Relaxed surfaces of Ag2SrV4O12 (P4/nbm)

Miller indices refer to the conventional cell with roughly a = 10.7 Å, c = 5.1 Å. A slab's termination, or an adsorbate's site, needn't be the most stable one. Unless it was free, the lattice is the bulk crystal's, which may come from another functional.

A (111) slab (12 Ag, 72 O, 6 Sr and 24 V atoms), relaxed in r2SCAN:
114
Lattice="11.6533 0 0 2.1271 11.4575 0 0 0 28.7145" pbc="T T F"
O 10.368 6.027 7.933
O 0.818 3.131 8.036
O 9.205 9.156 7.998
O 3.487 1.784 8.245
O 7.362 11.11 8.507
Ag 11.292 9.213 8.602
V 8.14 9.669 9.129
V 3.951 0.658 9.263
V 10.825 6.19 9.447
V 1.196 3.68 9.48
O 6.994 8.495 9.476
O 2.599 4.831 9.59
O 12.218 7.388 9.58
O 4.792 11.082 9.645
O 11.374 4.591 10.097
O 11.686 10.988 10.072
O 6.159 3.803 10.228
Sr 7.116 6.095 10.243
Ag 4.818 8.851 10.184
Sr 0.364 0.179 10.295
O 9.53 6.769 10.348
O 7.665 1.518 10.531
O 1.447 2.38 10.51
Ag 9.616 3.143 10.519
O 4.68 6.525 10.526
O 2.511 9.138 10.604
O 9.056 10.162 10.641
O 4.729 1.409 10.747
V 3.403 5.541 10.986
V 10.333 11.344 11.006
V 6.164 2.403 11.074
V 13.03 8.002 11.059
O 2.198 6.613 11.81
O 10.683 1.63 11.901
O 8.393 4.558 11.864
O 3.832 4.357 12.057
O 11.88 8.61 12.08
Ag 9.538 8.023 12.236
Ag 2.764 2.17 12.299
O 7.23 7.293 12.406
O 1.532 0.037 12.471
O 10.603 11.354 12.641
O 6.303 2.63 12.721
O 5.278 9.239 12.772
V 10.834 2.034 13.501
V 8.764 4.581 13.474
V 6.079 7.806 13.477
V 3.998 10.253 13.5
O 0.6 3.086 13.723
O 10.074 5.771 13.7
O 4.93 6.664 13.802
O 2.679 9.304 13.813
O 9.386 2.972 13.99
O 9.467 9.12 14.242
O 3.75 1.916 14.301
Ag 7.416 1.286 14.357
Sr 5.032 4.154 14.357
O 7.467 5.006 14.413
Ag 2.663 7.003 14.357
Sr 11.91 9.898 14.357
O 10.993 0.7 14.473
O 7.527 11.115 14.724
O 2.583 4.713 14.913
O 12.052 7.407 14.901
O 6.892 8.317 14.991
O 4.649 10.949 15.015
V 3.931 0.563 15.24
V 1.25 3.791 15.238
V 10.877 6.284 15.215
V 8.185 9.521 15.213
O 11.641 4.84 15.943
O 6.299 2.626 15.993
O 10.717 11.449 16.073
O 9.719 6.844 16.243
O 1.545 2.567 16.309
Ag 7.397 6.022 16.415
Ag 0.406 0.431 16.478
O 13.181 9.692 16.634
O 5.052 5.371 16.658
O 4.021 0.923 16.85
O 8.61 9.595 16.813
O 3.132 7.389 16.904
V 6.547 2.722 17.64
V 8.648 0.255 17.709
V 3.966 6.009 17.728
V 1.917 8.45 17.655
O 7.786 3.951 17.967
O 10.044 1.295 18.074
O 12.246 7.543 18.111
O 7.143 1.084 18.183
O 2.765 4.933 18.188
O 7.431 7.355 18.204
Ag 7.317 10.92 18.195
O 1.64 0.21 18.367
Sr 9.792 8.018 18.42
Sr 2.744 2.459 18.472
O 5.172 2.982 18.487
Ag 12.106 5.222 18.531
O 5.572 9.456 18.618
O 10.879 10.317 18.642
O 9.918 5.655 19.069
O 4.81 6.67 19.124
O 2.668 9.137 19.134
O 12.059 3.017 19.238
V 6.198 7.84 19.234
V 4.101 10.287 19.267
V 8.666 4.579 19.452
V 10.696 2.105 19.585
Ag 12.696 10.381 20.113
O 9.421 3.133 20.208
O 7.644 5.241 20.469
O 11.006 0.964 20.716
O 6.807 8.111 20.679
O 4.344 10.708 20.782

A (101) slab (12 Ag, 72 O, 6 Sr and 24 V atoms), relaxed in r2SCAN with the first 66 atoms held:
114
Lattice="10.5362 0 0 0 11.6533 0 0 0 31.4937" pbc="T T F"
O 8.646 4.194 12.064
O 3.378 10.085 12.201
O 6.677 11.026 12.199
V 5.617 0.809 12.371
V 10.187 0.809 12.371
Sr 7.902 6.636 12.371
O 6.677 2.246 12.542
O 3.378 3.186 12.54
O 8.646 9.078 12.678
O 0.557 1.981 13.109
O 5.825 7.873 13.247
V 7.902 10.397 13.347
O 1.409 8.479 13.403
Ag 0 4.254 13.496
Ag 5.268 4.254 13.496
O 9.128 0.03 13.59
V 2.634 9.765 13.645
O 4.711 0.636 13.745
O 9.979 6.527 13.883
O 1.89 11.084 14.315
O 3.86 6.263 14.45
O 7.158 5.322 14.452
Sr 2.634 1.873 14.621
V 0.349 7.699 14.621
V 4.919 7.699 14.621
O 3.86 9.136 14.793
O 7.158 10.076 14.791
O 1.89 4.315 14.928
O 9.979 8.871 15.36
O 4.711 3.11 15.498
V 2.634 5.633 15.598
O 9.128 3.716 15.653
Ag 0 11.144 15.747
Ag 5.268 11.144 15.747
O 1.409 6.92 15.84
V 7.902 5.002 15.896
O 5.825 7.526 15.996
O 0.557 1.764 16.134
O 8.646 6.321 16.565
O 3.378 0.559 16.703
O 6.677 1.5 16.701
V 5.617 2.936 16.872
V 10.187 2.936 16.872
Sr 7.902 8.763 16.872
O 6.677 4.373 17.044
O 3.378 5.313 17.041
O 8.646 11.205 17.179
O 0.557 4.108 17.611
O 5.825 10 17.749
V 7.902 0.87 17.848
O 1.409 10.606 17.904
Ag 0 6.381 17.998
Ag 5.268 6.381 17.998
V 2.634 0.239 18.147
O 9.128 2.157 18.091
O 4.711 2.763 18.247
O 9.979 8.654 18.384
O 1.89 1.558 18.816
O 7.158 7.45 18.954
O 3.86 8.39 18.951
Sr 2.634 4 19.123
V 0.349 9.826 19.123
V 4.919 9.826 19.123
O 7.158 0.55 19.292
O 3.86 11.263 19.295
O 1.89 6.442 19.43
O 3.193 8.337 7.554
O 1.382 6.609 8.83
O 6.073 5.686 8.893
V 2.638 7.873 8.969
O 10.003 4.73 9.193
Ag 10.334 2.623 9.513
O 1.972 9.212 9.775
O 7.268 3.197 9.951
O 3.905 4.153 9.972
V 0.39 5.78 10.03
O 3.945 7.089 9.97
V 5.011 5.596 10.063
O 1.931 2.22 10.333
Sr 2.637 11.51 10.283
O 9.969 6.901 10.833
O 4.691 0.869 11.018
O 9.139 1.528 11.14
V 2.683 3.553 11.06
O 1.446 4.841 11.206
Ag 0.111 9.025 11.257
V 7.895 2.873 11.377
Ag 4.742 8.499 11.427
O 5.792 5.564 11.557
O 0.568 11.295 11.599
O 9.989 11.031 19.865
Ag 5.866 2.22 20.036
O 4.802 5.037 20.021
V 2.585 7.781 20.11
O 9.22 5.863 20.181
Ag 10.492 1.661 20.253
O 1.397 9.1 20.319
V 7.967 7.099 20.384
O 5.819 9.765 20.538
O 0.688 3.774 20.651
O 8.538 8.473 21.09
Sr 7.995 10.843 21.209
V 10.285 4.963 21.414
V 5.647 4.978 21.483
O 6.645 3.464 21.629
O 6.788 6.403 21.552
O 3.267 7.492 21.556
O 8.709 1.459 21.768
Ag 5.307 8.059 22.027
O 0.673 6.011 22.16
V 8.077 2.814 22.583
O 9.252 4.141 22.625
O 4.639 5.067 22.706
O 7.615 2.377 24.04

A (100) slab (4 Ag, 24 O, 2 Sr and 8 V atoms), relaxed in r2SCAN:
38
Lattice="4.9787 0 0 0 10.5362 0 0 0 27.0507" pbc="T T F"
O 3.143 1.823 7.397
O 0.922 3.232 7.813
Ag 4.735 0.911 8.535
V 2.225 2.62 8.512
O 3.126 3.847 9.507
O 1.669 1.277 9.698
O 3.669 9.847 10.072
O 1.822 6.235 10.264
V 2.52 0.239 10.847
V 2.697 4.952 10.804
Sr 0.022 7.79 11.027
O 4.073 5.55 11.535
O 1.368 9.833 11.59
O 3.289 1.329 12.043
O 1.855 3.929 12.047
V 2.539 2.618 13.05
O 3.702 8.545 13.016
O 1.336 7.166 13.125
Ag 0.127 10.42 13.493
Ag 0.127 5.152 13.558
O 1.336 1.898 13.925
O 3.702 3.276 14.034
V 2.539 7.886 14.001
O 3.289 6.597 15.007
O 1.855 9.198 15.004
O 4.073 0.282 15.516
O 1.368 4.564 15.461
Sr 0.022 2.522 16.024
V 2.52 5.507 16.203
V 2.697 10.22 16.247
O 1.822 0.967 16.787
O 3.669 4.578 16.979
O 1.669 6.545 17.352
O 3.126 9.115 17.544
Ag 4.735 6.179 18.516
V 2.225 7.888 18.538
O 0.922 8.5 19.238
O 3.143 7.092 19.654

A (201) slab (12 Ag, 72 O, 6 Sr and 24 V atoms), relaxed in r2SCAN with the first 56 atoms held:
114
Lattice="10.5362 0 0 0 14.497 0 0 0 28.7195" pbc="T T F"
O 8.646 0.093 12.084
O 9.128 2.853 12.142
O 4.711 3.477 12.102
O 1.89 7.342 12.084
O 1.409 10.101 12.142
O 5.825 10.726 12.102
V 7.902 1.555 12.311
V 2.634 8.803 12.311
Sr 2.634 4.925 12.551
Sr 7.902 12.174 12.551
V 2.634 1.047 12.79
V 7.902 8.296 12.79
O 1.89 2.509 13.017
O 4.711 6.373 12.999
O 9.128 6.997 12.959
O 8.646 9.757 13.017
O 5.825 13.622 12.999
O 1.409 14.246 12.959
O 7.158 1.698 13.783
O 3.378 8.947 13.783
O 0.557 5.292 14.022
O 9.979 12.54 14.022
O 3.86 0.805 14.077
O 6.677 8.054 14.077
Ag 0 3.011 14.36
Ag 5.268 3.011 14.36
V 5.617 6.635 14.36
V 10.187 6.635 14.36
Ag 0 10.259 14.36
Ag 5.268 10.259 14.36
V 0.349 13.883 14.36
V 4.919 13.883 14.36
O 6.677 5.216 14.643
O 3.86 12.465 14.643
O 9.979 0.73 14.698
O 0.557 7.978 14.698
O 3.378 4.323 14.937
O 7.158 11.571 14.937
O 8.646 3.513 15.702
O 4.711 6.897 15.72
O 1.89 10.761 15.702
O 5.825 14.145 15.72
O 9.128 6.272 15.76
O 1.409 13.521 15.76
V 7.902 4.974 15.929
V 2.634 12.223 15.929
Sr 7.902 1.096 16.169
Sr 2.634 8.345 16.169
V 2.634 4.467 16.409
V 7.902 11.715 16.409
O 5.825 2.544 16.618
O 1.409 3.169 16.578
O 1.89 5.928 16.636
O 4.711 9.793 16.618
O 9.128 10.417 16.578
O 8.646 13.177 16.636
O 7.482 4.794 7.504
O 2.995 12.189 7.562
V 8.009 4.792 9.003
Sr 8.006 8.601 9.07
V 2.574 12.098 9.093
O 9.231 3.533 9.28
O 8.66 6.333 9.366
O 1.397 10.713 9.368
O 4.55 2.757 9.499
O 6.068 9.986 9.476
O 1.795 13.463 9.559
O 6.661 4.42 10.169
O 4.067 11.791 10.205
O 10.011 9.013 10.312
O 0.512 1.82 10.452
V 5.547 3.052 10.694
V 10.224 3.186 10.721
V 0.344 10.403 10.704
V 5.009 10.37 10.687
Ag 10.497 6.692 10.791
Ag 0.043 14.088 10.767
O 9.867 11.701 10.945
Ag 4.739 13.827 10.902
O 0.681 4.518 11.016
O 3.869 9.039 11.039
O 6.646 1.656 11.052
Ag 6.028 6.18 11.243
O 7.185 8.117 11.296
O 3.386 0.951 11.351
O 7.151 5.07 17.369
O 3.351 12.401 17.423
Ag 4.508 14.339 17.476
O 9.855 1.503 17.703
O 3.891 4.366 17.668
O 6.667 11.48 17.681
Ag 5.797 6.692 17.817
O 0.669 8.818 17.775
Ag 0.039 13.826 17.928
V 0.313 2.835 17.999
V 4.989 2.969 18.025
Ag 10.493 6.431 17.953
V 5.527 10.149 18.032
V 10.192 10.116 18.015
O 10.024 4.201 18.268
O 0.525 11.505 18.408
O 6.469 8.727 18.514
O 3.875 1.601 18.55
O 5.986 3.264 19.221
O 8.741 7.055 19.161
O 4.468 10.532 19.244
O 1.305 2.488 19.44
O 9.139 9.806 19.352
O 1.876 14.185 19.354
V 7.962 8.421 19.626
Sr 2.53 11.918 19.65
V 2.527 1.229 19.716
O 3.054 1.228 21.215
O 7.541 8.33 21.157
